Relaxed structures from a DFT study of interstitial H in amorphous InGaZnO4

They can include metastable forms and reference structures, such as a clean host or a free molecule. Learned potentials proposed many of the starting structures, and made any amorphous part.

A periodic cell (Ga24HIn24O96Zn24, charge -1), relaxed in r2SCAN:
169
Lattice="12.9342 0 0 0 12.9342 0 0 0 12.9342" pbc="T T T"
O 8.373 10.699 0.005
O 1.128 1.384 0.076
O 0.475 11.293 0.116
O 2.006 4.376 0.216
O 11.583 8.596 0.229
O 12.063 3.247 0.253
In 7.744 8.733 0.304
In 10.16 11.838 0.347
In 10.192 4.064 0.606
O 5.257 11.127 0.598
Zn 3.849 3.726 0.832
O 8.245 5.242 0.799
O 8.793 2.523 0.95
O 0.95 6.904 0.921
O 10.864 6.056 0.967
Zn 7.081 3.64 1.061
O 2.68 9.515 1.148
Zn 7.015 11.441 1.275
O 10.991 0.364 1.505
O 4.585 7.475 1.626
Ga 1.588 10.951 1.567
Zn 2.139 1.28 1.694
Zn 12.135 1.951 1.683
O 2.743 12.376 1.841
O 9.1 8.117 1.884
Ga 10.796 8.893 1.864
In 4.647 9.691 1.924
In 2.47 7.586 2.04
O 6.723 9.481 2.049
Zn 12.454 6.285 2.063
Ga 8.882 6.3 2.164
O 7.956 12.718 2.212
O 5.641 3.942 2.324
O 10.471 10.653 2.269
O 3.072 2.794 2.504
In 9.361 1.322 2.693
O 10.712 3.011 2.721
O 0.439 0.995 2.842
Zn 11.975 12.257 2.928
O 5.241 0.498 3.027
In 5.26 5.897 2.978
O 0.438 10.88 3.002
O 11.849 7.976 3.095
O 3.077 5.887 3.249
O 7.255 6.542 3.228
Zn 4.937 2.404 3.262
O 0.04 4.923 3.304
Ga 3.754 12.413 3.37
In 1.928 4.146 3.626
Zn 7.447 8.585 3.581
O 9.777 5.795 3.71
O 2.313 8.655 3.796
O 4.183 10.653 3.775
Ga 6.887 12.863 3.813
O 7.781 1.512 4.177
O 10.429 12.911 4.15
In 11.281 4.216 4.315
In 0.354 9.233 4.318
In 9.655 10.909 4.382
O 7.518 11.186 4.453
Ga 1.002 1.059 4.568
O 2.79 0.403 4.689
O 9.034 8.815 4.757
Zn 7.924 5.593 4.864
In 10.694 7.5 4.855
O 1.066 2.822 5.016
Zn 2.352 6.715 5.082
O 5.083 2.796 5.217
O 5.428 5.939 5.162
O 6.202 8.816 5.161
Ga 3.31 9.595 5.168
O 11.507 9.835 5.186
O 0.506 7.294 5.306
O 5.861 12.708 5.606
O 12.842 0.092 5.669
O 2.799 4.785 5.742
O 8.202 3.948 5.793
Ga 6.203 10.772 5.776
O 11.091 2.801 5.885
In 7.154 2.145 6.021
Ga 4.625 4.47 5.958
O 11.044 5.643 5.973
O 3.512 7.923 6.016
O 1.643 10.087 6.045
In 10.804 0.639 6.175
In 4.21 0.932 6.22
Ga 5.277 7.568 6.176
Zn 7.954 8.525 6.423
O 4.45 10.436 6.432
O 7.963 6.608 6.508
O 9.995 11.506 6.501
Zn 1.026 11.904 6.644
Ga 9.674 3.516 6.835
In 1.519 3.448 6.939
In 12.661 6.532 7.035
O 10.929 8.035 7.046
Ga 11.135 9.966 7.039
O 8.995 1.72 7.103
O 7.264 10.133 7.274
O 2.774 12.547 7.412
O 5.863 1.627 7.643
O 3.327 2.436 7.553
O 5.504 4.528 7.603
Zn 9.707 6.514 7.617
Ga 1.266 9.41 7.793
O 12.756 10.693 7.898
Zn 8.668 11.31 7.908
O 0.67 1.836 8.002
O 0.564 4.912 7.97
O 5.674 7.683 8.001
Ga 3.762 11.104 8.012
O 9.695 4.638 8.314
O 0.737 7.795 8.326
In 6.953 6.025 8.421
O 11.009 0.491 8.512
Ga 4.898 3.006 8.493
Zn 2.23 0.998 8.684
O 10.233 10.236 8.779
O 8.505 7.417 8.873
O 2.675 9.883 8.859
O 5.271 11.444 8.924
Zn 9.159 1.214 9
In 6.124 9.449 9.109
O 7.987 12.615 9.126
Zn 6.081 0.257 9.18
Ga 12.335 1.609 9.289
In 11.611 11.624 9.599
Zn 0.348 4.469 9.814
O 11.735 3.226 9.883
Ga 10.038 3.995 10.045
H 5.652 1.618 10.051
O 4.262 3.637 10.078
Zn 0.132 7.57 10.125
In 9.521 8.683 10.1
O 0.051 0.111 10.267
O 8.95 2.566 10.286
O 7.027 5.21 10.292
O 7.769 9.831 10.293
O 2.957 0.776 10.383
O 11.219 7.539 10.518
O 1.386 3.082 10.745
O 4.891 9.491 10.899
Ga 3.126 2.508 10.997
O 0.546 5.928 11.044
O 0.741 9.21 10.989
In 2.802 9.232 10.997
In 7.983 11.713 11.068
Zn 5.758 4.182 11.268
O 6.052 12.479 11.4
O 10.004 5.069 11.543
O 11.083 10.84 11.505
O 2.975 11.236 11.655
In 1.548 12.736 11.718
O 9.27 0.16 11.844
Zn 7.95 6.043 11.757
Ga 4.802 11.179 11.757
Zn 5.5 1.314 11.909
Zn 8.468 1.901 12.036
O 3.127 7.272 11.971
O 9.079 7.688 11.985
Ga 10.77 6.89 12.203
Ga 12.513 9.874 12.23
O 6.689 2.763 12.286
O 6.472 7.41 12.326
Ga 1.727 6.05 12.405
Ga 0.776 3.132 12.486
O 3.9 2.12 12.622
Ga 4.809 6.876 12.712
O 4.868 5.066 12.792

A periodic cell (Ga24HIn24O96Zn24, charge -1), relaxed in HSE06:
169
Lattice="12.9342 0 0 0 12.9342 0 0 0 12.9342" pbc="T T T"
O 1.144 1.382 0.065
O 0.501 11.284 0.119
O 1.99 4.386 0.21
O 11.581 8.614 0.242
O 12.06 3.235 0.259
In 7.751 8.727 0.32
In 10.156 11.83 0.334
In 10.198 4.074 0.587
O 5.262 11.114 0.603
Zn 3.827 3.73 0.817
O 8.257 5.245 0.802
O 8.811 2.538 0.943
O 0.975 6.902 0.935
Zn 7.085 3.645 1.049
O 10.883 6.049 0.95
O 2.695 9.517 1.181
Zn 7.029 11.431 1.277
O 10.968 0.346 1.506
O 4.585 7.471 1.643
Ga 1.594 10.946 1.579
Zn 2.121 1.274 1.703
Zn 12.104 1.943 1.692
O 9.103 8.098 1.877
Ga 10.79 8.893 1.874
In 4.656 9.692 1.929
O 2.735 12.375 1.868
Zn 12.461 6.285 2.061
In 2.481 7.591 2.052
O 6.724 9.476 2.051
Ga 8.863 6.292 2.178
O 7.923 12.744 2.216
O 5.644 3.951 2.325
O 10.446 10.647 2.273
O 3.053 2.806 2.504
In 9.349 1.317 2.688
O 10.696 2.997 2.736
O 0.425 0.996 2.85
Zn 11.962 12.246 2.926
In 5.255 5.89 2.984
O 0.423 10.859 2.994
O 5.232 0.505 3.051
O 11.835 7.971 3.106
O 7.245 6.534 3.236
Zn 4.919 2.417 3.26
O 0.032 4.91 3.307
O 3.075 5.883 3.252
Ga 3.755 12.412 3.384
In 1.921 4.153 3.629
Zn 7.442 8.575 3.582
O 9.765 5.792 3.715
O 2.298 8.651 3.801
O 4.172 10.646 3.768
Ga 6.881 12.873 3.827
O 7.789 1.508 4.195
O 10.419 12.899 4.157
In 11.27 4.215 4.307
In 0.346 9.226 4.319
In 9.653 10.908 4.396
O 7.522 11.2 4.465
Ga 1.001 1.066 4.569
O 2.789 0.41 4.693
O 9.04 8.815 4.746
Zn 7.93 5.594 4.881
In 10.69 7.499 4.856
O 1.088 2.823 5.019
Zn 2.358 6.716 5.087
O 5.088 2.807 5.218
O 5.415 5.947 5.161
O 6.211 8.816 5.167
Ga 3.302 9.593 5.163
O 11.511 9.835 5.19
O 0.513 7.298 5.311
O 5.845 12.702 5.61
O 12.844 0.111 5.678
O 2.801 4.782 5.741
O 8.206 3.949 5.815
Ga 6.204 10.776 5.782
O 11.083 2.797 5.865
In 7.165 2.158 6.022
Ga 4.623 4.476 5.956
O 11.057 5.652 5.952
O 3.52 7.927 6.008
O 1.641 10.083 6.045
In 10.803 0.636 6.165
In 4.215 0.944 6.207
Ga 5.278 7.576 6.176
Zn 7.951 8.531 6.404
O 4.449 10.428 6.42
O 7.946 6.614 6.526
O 10.004 11.499 6.51
Zn 1.021 11.899 6.636
Ga 9.685 3.502 6.838
In 1.527 3.446 6.934
In 12.662 6.528 7.019
O 10.912 8.03 7.032
Ga 11.139 9.959 7.04
O 9.008 1.712 7.096
O 7.267 10.134 7.27
O 2.778 12.544 7.4
O 3.335 2.431 7.535
O 5.876 1.647 7.628
O 5.49 4.546 7.604
Zn 9.698 6.496 7.614
Ga 1.26 9.408 7.789
O 0.578 4.917 7.947
O 12.756 10.691 7.896
Zn 8.678 11.292 7.925
O 0.685 1.856 8.018
O 5.678 7.707 8.001
Ga 3.755 11.097 7.992
O 9.747 4.621 8.308
O 0.697 7.807 8.315
In 6.928 6.049 8.435
O 11.024 0.489 8.517
Ga 4.897 3.012 8.475
Zn 2.244 0.992 8.671
O 2.673 9.878 8.846
O 10.253 10.227 8.79
O 8.519 7.373 8.9
O 5.266 11.439 8.893
Zn 9.168 1.206 8.996
In 6.118 9.47 9.104
O 7.994 12.611 9.132
Zn 6.088 0.248 9.151
Ga 12.348 1.606 9.292
In 11.617 11.625 9.595
Zn 0.379 4.468 9.798
O 11.76 3.223 9.89
H 5.628 1.6 10.035
Ga 10.066 3.989 10.045
O 4.262 3.615 10.065
Zn 0.127 7.579 10.128
In 9.515 8.67 10.089
O 7.784 9.847 10.248
O 0.057 0.101 10.262
O 8.986 2.56 10.285
O 6.994 5.232 10.293
O 2.938 0.773 10.384
O 11.219 7.566 10.545
O 1.394 3.088 10.757
O 4.888 9.506 10.882
Ga 3.122 2.499 10.991
O 0.585 5.938 11.02
O 0.757 9.203 11.007
In 2.808 9.239 10.983
In 7.963 11.708 11.068
Zn 5.741 4.178 11.267
O 6.044 12.466 11.404
O 10.004 5.07 11.536
O 11.116 10.871 11.515
Zn 7.945 6.057 11.746
O 2.973 11.234 11.653
In 1.543 12.731 11.715
Ga 4.795 11.175 11.77
O 9.239 0.14 11.858
Zn 5.504 1.313 11.901
Zn 8.477 1.904 12.033
O 3.136 7.288 11.977
O 9.07 7.7 11.981
Ga 10.756 6.906 12.213
Ga 12.524 9.877 12.236
O 6.694 2.761 12.277
Ga 1.733 6.062 12.401
O 6.467 7.427 12.351
Ga 0.773 3.129 12.49
O 3.908 2.131 12.608
Ga 4.809 6.88 12.724
O 4.86 5.075 12.792
O 8.371 10.684 12.93

A periodic cell (Ga24HIn24O96Zn24, charge -1), relaxed in r2SCAN:
169
Lattice="12.9342 0 0 0 12.9342 0 0 0 12.9342" pbc="T T T"
O 5.052 5.013 0.117
O 0.489 11.274 0.085
O 12.095 3.221 0.23
O 2.022 4.375 0.169
O 11.579 8.629 0.228
In 10.162 11.817 0.215
In 7.779 8.734 0.275
O 5.245 11.251 0.531
In 10.267 4.137 0.559
O 8.326 5.271 0.741
Zn 3.763 3.731 0.848
O 8.948 2.53 0.87
O 11.042 6.054 0.864
O 1.009 6.946 0.898
Zn 7.247 3.613 1.144
O 2.72 9.533 1.054
Zn 7.041 11.441 1.195
O 10.925 0.328 1.426
Zn 12.096 1.906 1.634
Ga 1.579 10.911 1.55
Zn 1.909 1.195 1.665
O 4.607 7.472 1.652
O 9.092 8.068 1.845
In 4.669 9.737 1.837
O 2.708 12.393 1.824
Ga 10.776 8.869 1.862
O 6.744 9.562 1.995
Zn 12.532 6.285 2.059
In 2.499 7.645 2.064
O 7.868 12.849 2.077
H 1.924 2.689 2.241
Ga 8.694 6.289 2.216
O 10.383 10.631 2.241
In 9.38 1.354 2.664
O 10.75 2.996 2.709
O 3.994 3.769 2.784
Zn 11.879 12.171 2.844
O 0.261 0.829 2.858
O 6.609 4.012 2.885
In 5.189 5.668 2.943
O 0.353 10.803 2.904
O 11.812 7.943 3.102
O 7.129 6.644 3.223
O 5.226 0.588 3.335
O 0.092 4.943 3.329
Ga 3.729 12.444 3.338
Zn 5.453 2.573 3.425
O 2.97 6.084 3.372
In 2.029 4.155 3.556
Zn 7.334 8.594 3.558
O 9.68 5.761 3.689
O 2.294 8.873 3.71
O 4.262 10.714 3.709
Ga 6.954 12.9 3.693
O 10.356 12.887 4.108
O 7.783 1.503 4.23
In 11.3 4.234 4.267
In 0.325 9.221 4.303
In 9.628 10.89 4.379
Ga 0.914 1.045 4.538
O 7.413 11.311 4.503
O 2.711 0.348 4.669
O 8.962 8.855 4.707
Zn 7.738 5.472 4.825
In 10.582 7.467 4.806
O 1.187 2.787 4.971
Zn 2.345 6.702 5.15
Ga 3.303 9.648 5.102
O 11.478 9.824 5.15
O 5.433 5.901 5.175
O 6.172 8.857 5.174
O 0.544 7.346 5.333
O 5.142 2.741 5.433
O 12.802 0.107 5.704
O 11.083 2.799 5.821
O 2.814 4.775 5.79
Ga 6.184 10.802 5.834
O 8.113 3.926 5.917
O 11.038 5.634 5.903
Ga 4.623 4.468 6.015
O 3.511 7.985 5.97
O 1.641 10.115 6.032
In 10.768 0.628 6.138
Ga 5.257 7.554 6.136
In 4.079 0.935 6.17
In 7.158 2.057 6.156
O 5.926 12.837 6.253
Zn 7.906 8.498 6.383
O 4.401 10.554 6.354
O 7.942 6.587 6.474
O 9.999 11.482 6.472
Zn 0.993 11.905 6.658
Ga 9.684 3.515 6.797
In 1.54 3.433 6.909
In 12.624 6.51 6.99
O 10.874 8.006 6.988
Ga 11.148 9.926 6.999
O 9.06 1.687 7.093
O 7.254 10.114 7.274
O 2.736 12.546 7.446
O 3.397 2.403 7.621
Zn 9.662 6.492 7.593
O 5.359 4.659 7.712
Ga 1.284 9.368 7.743
O 0.543 4.886 7.93
O 12.758 10.65 7.873
Zn 8.725 11.21 7.903
O 0.718 1.844 7.997
O 5.652 7.68 7.973
Ga 3.719 11.075 8
O 6.206 1.875 8.104
O 9.8 4.628 8.284
O 0.71 7.77 8.279
In 6.92 6.021 8.431
Zn 6.204 12.914 8.377
O 11.012 0.476 8.505
Ga 4.926 3.078 8.553
Zn 2.251 1.003 8.746
O 10.264 10.187 8.74
O 2.689 9.811 8.838
O 8.481 7.385 8.89
O 5.231 11.368 8.946
Zn 9.152 1.216 9.004
O 8.018 12.58 9.018
In 6.123 9.386 9.121
Ga 12.347 1.585 9.243
In 11.622 11.605 9.544
Zn 0.412 4.438 9.782
O 11.798 3.189 9.916
Ga 10.102 3.989 10.019
Zn 0.167 7.542 10.086
In 9.53 8.681 10.075
O 0.115 0.067 10.161
O 7.79 9.873 10.221
O 8.971 2.59 10.268
O 4.504 3.348 10.286
O 6.998 5.213 10.323
O 3.025 0.711 10.418
O 11.26 7.585 10.498
O 1.501 3.08 10.729
O 4.943 9.51 10.93
O 0.599 5.907 11.005
O 0.81 9.126 11.026
In 2.866 9.168 11.03
In 7.855 11.783 10.981
Ga 3.176 2.394 11.11
O 5.965 12.653 11.306
Zn 5.891 4.142 11.431
O 11.139 10.821 11.448
O 10.03 5.096 11.482
O 2.972 11.194 11.596
O 9.264 0.136 11.711
Zn 8.021 6.053 11.72
Ga 4.791 11.263 11.657
In 1.532 12.659 11.662
O 3.231 7.179 11.945
Zn 8.532 1.896 12.011
O 9.119 7.714 11.952
Ga 10.828 6.933 12.181
Ga 12.55 9.842 12.202
O 6.505 7.402 12.317
Zn 5.486 1.211 12.351
O 6.707 2.656 12.429
Ga 0.79 3.112 12.441
Ga 1.748 6.066 12.39
O 3.838 2.043 12.812
Ga 4.877 6.828 12.796
O 8.348 10.72 12.84
O 1.065 1.322 12.893

A periodic cell (Ga24HIn24O96Zn24, charge -1), relaxed in HSE06:
169
Lattice="12.9342 0 0 0 12.9342 0 0 0 12.9342" pbc="T T T"
O 5.029 5.02 0.083
O 0.516 11.266 0.089
O 12.1 3.214 0.25
O 2.004 4.392 0.175
O 11.572 8.652 0.239
In 10.151 11.82 0.203
In 7.786 8.728 0.293
In 10.276 4.149 0.508
O 5.251 11.221 0.553
O 8.345 5.276 0.742
Zn 3.749 3.742 0.836
O 11.059 6.049 0.84
O 8.979 2.544 0.858
O 1.026 6.948 0.914
Zn 7.273 3.616 1.129
O 2.737 9.529 1.097
Zn 7.055 11.425 1.209
O 10.91 0.312 1.427
Ga 1.59 10.904 1.561
Zn 1.879 1.175 1.664
Zn 12.064 1.913 1.665
O 4.603 7.452 1.667
O 9.099 8.052 1.839
O 2.704 12.389 1.848
Ga 10.772 8.876 1.876
In 4.678 9.724 1.858
O 6.747 9.547 2.005
Zn 12.532 6.285 2.056
In 2.506 7.642 2.081
O 7.846 12.862 2.086
H 1.888 2.701 2.228
Ga 8.695 6.28 2.224
O 10.366 10.628 2.256
In 9.371 1.342 2.66
O 10.73 2.966 2.752
O 3.963 3.773 2.777
O 6.567 3.999 2.844
Zn 11.874 12.16 2.841
O 0.252 0.824 2.868
O 0.348 10.784 2.898
In 5.181 5.655 2.956
O 11.802 7.944 3.111
O 7.131 6.624 3.229
O 5.223 0.581 3.348
O 0.072 4.934 3.332
Zn 5.412 2.573 3.419
O 2.959 6.075 3.378
Ga 3.73 12.436 3.35
In 2.008 4.158 3.544
Zn 7.34 8.575 3.564
O 9.682 5.766 3.696
O 2.28 8.855 3.726
O 4.246 10.702 3.712
Ga 6.952 12.905 3.71
O 10.348 12.876 4.116
O 7.791 1.498 4.24
In 11.285 4.233 4.269
In 0.319 9.215 4.305
In 9.631 10.887 4.394
Ga 0.918 1.057 4.538
O 7.415 11.313 4.508
O 2.717 0.362 4.668
O 8.976 8.851 4.705
Zn 7.751 5.488 4.844
In 10.589 7.467 4.809
O 1.206 2.792 4.971
Ga 3.293 9.636 5.108
O 5.424 5.903 5.175
Zn 2.347 6.699 5.157
O 6.182 8.85 5.18
O 11.488 9.833 5.155
O 0.543 7.35 5.34
O 5.15 2.752 5.431
O 12.808 0.132 5.714
O 11.091 2.798 5.82
O 2.817 4.775 5.805
Ga 6.182 10.797 5.832
O 8.141 3.928 5.91
O 11.048 5.645 5.895
Ga 4.619 4.473 6.019
O 3.52 7.979 5.97
O 1.639 10.11 6.038
In 10.769 0.628 6.125
In 7.171 2.086 6.14
Ga 5.261 7.555 6.14
In 4.086 0.945 6.155
O 5.903 12.824 6.235
O 4.402 10.534 6.349
Zn 7.91 8.504 6.374
O 7.918 6.591 6.497
O 10.006 11.476 6.479
Zn 0.987 11.901 6.649
Ga 9.699 3.502 6.799
In 1.544 3.437 6.905
In 12.628 6.509 6.982
O 10.859 8.008 6.976
Ga 11.15 9.923 7.001
O 9.069 1.681 7.077
O 7.255 10.118 7.269
O 2.739 12.545 7.428
O 3.408 2.398 7.599
Zn 9.655 6.475 7.585
O 5.364 4.662 7.71
Ga 1.274 9.373 7.746
O 0.557 4.896 7.915
O 12.754 10.655 7.873
Zn 8.733 11.197 7.917
O 0.732 1.871 8.016
O 5.655 7.702 7.978
Ga 3.714 11.076 7.981
O 6.211 1.875 8.06
O 9.834 4.613 8.274
O 0.671 7.787 8.274
Zn 6.225 12.905 8.329
O 11.024 0.477 8.51
Ga 4.936 3.071 8.531
In 6.897 6.047 8.45
Zn 2.265 0.999 8.726
O 2.683 9.818 8.829
O 10.277 10.184 8.754
O 8.497 7.349 8.907
O 5.229 11.373 8.913
Zn 9.157 1.207 8.991
O 8.019 12.576 9.022
In 6.111 9.416 9.112
Ga 12.357 1.585 9.246
In 11.625 11.61 9.541
Zn 0.438 4.44 9.773
O 11.817 3.189 9.92
Ga 10.123 3.984 10.01
Zn 0.16 7.554 10.092
In 9.517 8.67 10.062
O 0.117 0.06 10.158
O 7.795 9.883 10.187
O 9.001 2.583 10.259
O 4.514 3.307 10.262
O 6.971 5.235 10.326
O 3.003 0.708 10.415
O 11.258 7.624 10.525
O 1.513 3.098 10.749
O 4.933 9.523 10.909
O 0.629 5.921 10.988
O 0.819 9.128 11.04
In 2.866 9.178 11.011
In 7.837 11.774 10.978
Ga 3.172 2.385 11.101
O 5.959 12.625 11.335
Zn 5.87 4.137 11.417
O 10.028 5.099 11.464
O 11.169 10.861 11.462
O 2.969 11.19 11.608
O 9.229 0.119 11.722
Zn 8.016 6.067 11.713
Ga 4.783 11.247 11.693
In 1.529 12.654 11.654
O 9.108 7.728 11.947
Zn 8.542 1.9 12.002
O 3.23 7.202 11.95
Ga 10.818 6.97 12.194
Ga 12.556 9.851 12.209
Zn 5.499 1.223 12.335
O 6.498 7.421 12.346
O 6.721 2.661 12.414
Ga 1.749 6.082 12.39
Ga 0.795 3.111 12.456
O 3.853 2.059 12.792
Ga 4.871 6.833 12.801
O 8.346 10.707 12.837
O 1.084 1.319 12.875

A periodic cell (Ga24HIn24O96Zn24, charge -1), relaxed in r2SCAN:
169
Lattice="12.9342 0 0 0 12.9342 0 0 0 12.9342" pbc="T T T"
O 1.055 1.397 0.102
O 12.023 3.219 0.14
O 8.309 10.825 0.089
O 0.444 11.337 0.121
O 11.558 8.644 0.233
In 10.186 11.852 0.238
O 1.95 4.428 0.301
In 7.734 8.806 0.275
O 5.354 11.201 0.521
In 10.191 4.07 0.6
O 8.269 5.235 0.803
Zn 3.837 3.771 0.869
O 0.933 6.988 0.883
O 8.77 2.498 1
O 10.879 6.065 0.951
Zn 7.065 3.643 1.067
O 2.675 9.549 1.108
O 10.889 0.369 1.498
O 5.66 1.202 1.546
Zn 12.155 1.885 1.534
Ga 1.586 10.978 1.54
Zn 7.096 11.48 1.483
H 5.193 0.361 1.629
O 4.591 7.518 1.589
Zn 2.17 1.306 1.664
In 4.665 9.754 1.808
O 2.792 12.394 1.848
O 9.092 8.139 1.861
Ga 10.776 8.927 1.873
Zn 12.469 6.325 2.043
In 2.483 7.612 2.002
O 6.721 9.477 2.068
Ga 8.89 6.324 2.161
O 5.616 3.997 2.308
O 10.444 10.689 2.289
O 3.093 2.759 2.554
O 10.789 3.053 2.679
O 0.385 0.953 2.791
In 9.438 1.438 2.772
In 5.262 5.941 2.945
Zn 11.917 12.21 2.891
O 0.454 10.886 2.99
O 11.832 7.993 3.089
Zn 5.043 2.303 3.165
O 3.084 5.899 3.196
O 7.27 6.55 3.222
O 0.069 4.969 3.283
Ga 3.536 12.282 3.51
Ga 6.872 12.712 3.473
In 1.941 4.149 3.59
Zn 7.405 8.563 3.618
O 9.784 5.797 3.707
O 4.088 10.544 3.714
O 2.284 8.585 3.797
O 5.045 0.32 3.939
O 7.696 1.367 4
O 10.373 12.914 4.142
In 11.336 4.243 4.311
In 0.354 9.22 4.304
In 9.636 10.895 4.447
Ga 0.831 1.084 4.541
O 7.497 11.334 4.651
O 2.513 0.234 4.788
Zn 7.897 5.53 4.846
O 9.016 8.823 4.778
In 10.689 7.499 4.855
O 0.998 2.841 4.979
Zn 2.355 6.715 5.029
O 5.452 5.956 5.117
O 5.162 2.751 5.226
O 6.248 8.827 5.241
Ga 3.323 9.543 5.155
O 11.518 9.834 5.177
O 0.505 7.279 5.298
O 2.839 4.735 5.649
O 12.764 0.086 5.694
O 8.139 3.827 5.699
O 11.035 2.801 5.827
Ga 4.676 4.457 5.875
In 4.172 0.855 6.026
In 7.143 1.945 5.996
O 11.062 5.643 5.976
O 3.532 7.897 6.014
O 1.664 10.067 6.03
Ga 6.264 10.825 5.952
In 10.778 0.624 6.201
Ga 5.298 7.553 6.194
O 4.452 10.511 6.369
O 6.015 12.802 6.44
O 7.976 6.544 6.498
Zn 7.971 8.485 6.489
O 10.027 11.479 6.524
Zn 1.099 11.926 6.537
Ga 9.605 3.493 6.781
In 1.596 3.428 6.885
In 12.691 6.521 7.029
O 10.939 8.029 7.032
Ga 11.186 9.949 7.04
O 9.008 1.655 7.054
O 7.299 10.093 7.387
O 2.8 12.514 7.412
O 3.444 2.357 7.461
O 5.389 4.682 7.577
Zn 9.725 6.508 7.607
Ga 1.277 9.431 7.798
O 0.689 4.923 7.926
O 12.783 10.714 7.882
O 0.745 1.86 7.996
O 6.282 1.94 8.044
O 5.682 7.689 8.025
Ga 3.787 11.076 8.015
Zn 8.748 11.244 7.964
O 9.634 4.624 8.273
O 0.712 7.822 8.322
Ga 4.947 3.094 8.405
In 6.973 6.031 8.403
Zn 6.23 0.05 8.473
O 11.022 0.528 8.497
Zn 2.309 0.992 8.642
O 8.502 7.523 8.799
O 10.293 10.214 8.793
O 2.702 9.86 8.864
Zn 9.127 1.238 8.989
O 5.268 11.382 8.999
O 8.043 12.58 9.118
Ga 12.359 1.648 9.242
In 6.156 9.396 9.21
In 11.63 11.658 9.566
O 11.783 3.292 9.79
Zn 0.434 4.485 9.769
Ga 10.074 4.021 10.014
O 4.407 3.445 10.083
Zn 0.14 7.593 10.13
In 9.522 8.716 10.116
O 0.024 0.164 10.273
O 9.032 2.574 10.292
O 7.036 5.271 10.284
O 2.953 0.75 10.368
O 7.774 9.883 10.416
O 11.224 7.56 10.526
O 1.453 3.124 10.758
Ga 3.17 2.459 10.991
O 0.582 5.94 11.015
O 0.755 9.235 10.997
In 2.819 9.275 11.043
O 4.9 9.562 10.972
In 7.788 11.84 11.105
Zn 5.788 4.205 11.25
O 5.914 12.765 11.319
O 9.996 5.092 11.521
O 11.104 10.86 11.479
O 2.951 11.284 11.7
Ga 4.786 11.343 11.688
In 1.518 12.777 11.702
O 9.219 0.187 11.82
Zn 7.961 6.056 11.778
Zn 8.459 1.943 12.023
O 3.129 7.299 11.964
O 9.077 7.721 11.988
O 6.717 2.822 12.24
Ga 10.764 6.908 12.202
Ga 12.522 9.887 12.23
O 6.486 7.426 12.328
Ga 1.723 6.078 12.406
Zn 5.521 1.323 12.521
Ga 0.794 3.171 12.479
O 3.766 2.168 12.677
O 4.822 5.081 12.736
Ga 4.815 6.892 12.688
